Relaxed structures: MgS/MgSe on Zn0.6875Cd0.3125Se(001)

Each layer is strained to the substrate's lattice, and an alloy is one quasirandom cell.

A superlattice of the two layers (Mg12S6Se6), relaxed in r2SCAN:
24
Lattice="4.097 0 0 0 4.097 0 0 0 34.6664" pbc="T T T"
Mg 0 0 0.729
S 2.049 0 2.094
Mg 2.049 2.048 3.453
S 0 2.048 4.81
Mg 0 0 6.167
S 2.049 0 7.526
Mg 2.049 2.048 8.885
S 0 2.048 10.245
Mg 0 0 11.605
S 2.049 0 12.966
Mg 2.049 2.048 14.328
S 0 2.048 15.692
Mg 0 0 17.062
Se 2.048 0 18.588
Mg 2.048 2.049 20.117
Se 0 2.049 21.648
Mg 0 0 23.179
Se 2.048 0 24.708
Mg 2.048 2.049 26.237
Se 0 2.049 27.766
Mg 0 0 29.293
Se 2.048 0 30.821
Mg 2.048 2.049 32.348
Se 0 2.048 33.872
